Relaxed crystal structures

CeRu2B2 (Fddd), relaxed in PBE:
{"group": "Fddd", "origin": 2, "cell": {"a": 6.569, "b": 8.95, "c": 9.996}, "sites": [["Ce", "8a", 0.125, 0.125, 0.125], ["Ru", "16g", 0.125, 0.125, 0.4872], ["B", "16f", 0.125, 0.4413, 0.125]]}

CeOs3IrB4 (P2), relaxed in PBE:
{"group": "P2", "cell": {"a": 7.589, "b": 3.997, "c": 7.629, "beta": 90.28}, "sites": [["Ce", "1a", 0, 0.75, 0], ["Ce", "1d", 0.5, 0.2375, 0.5], ["Ir", "2e", 0.8908, 0.1362, 0.3459], ["Os", "2e", 0.8516, 0.6347, 0.6089], ["Os", "2e", 0.6085, 0.8584, 0.1459], ["Os", "2e", 0.6456, 0.3584, 0.8923], ["B", "2e", 0.7753, 0.6377, 0.3423], ["B", "2e", 0.8335, 0.1364, 0.7187], ["B", "2e", 0.7164, 0.3619, 0.1621], ["B", "2e", 0.6628, 0.8588, 0.7808]]}

CeTa4B4C (Immm), relaxed in PBE:
{"group": "Immm", "cell": {"a": 3.421, "b": 22.448, "c": 3.261}, "sites": [["C", "2a", 0, 0, 0], ["Ce", "2d", 0.5, 0, 0.5], ["Ta", "4g", 0, 0.0984, 0], ["Ta", "4h", 0, 0.2094, 0.5], ["B", "4g", 0, 0.3696, 0], ["B", "4h", 0, 0.3218, 0.5]]}

HfTa4B4C (Immm), relaxed in PBE:
{"group": "Immm", "cell": {"a": 3.299, "b": 22.194, "c": 3.195}, "sites": [["C", "2a", 0, 0, 0], ["Hf", "2d", 0.5, 0, 0.5], ["Ta", "4g", 0, 0.0954, 0], ["Ta", "4h", 0, 0.209, 0.5], ["B", "4g", 0, 0.3726, 0], ["B", "4h", 0, 0.3239, 0.5]]}

CeOs4B4 (P42/nmc), relaxed in PBE:
{"group": "P4_2/nmc", "origin": 1, "cell": {"a": 5.434, "c": 7.397}, "sites": [["Ce", "2b", 0, 0, 0.5], ["Os", "8g", 0, 0.2441, 0.1373], ["B", "8g", 0, 0.3271, 0.8454]]}

CeW2B6 (Immm), relaxed in PBE:
{"group": "Immm", "cell": {"a": 6.977, "b": 8.608, "c": 3.156}, "sites": [["Ce", "2a", 0, 0, 0], ["W", "4h", 0, 0.3453, 0.5], ["B", "4f", 0.1658, 0.5, 0], ["B", "8n", 0.24, 0.306, 0]]}
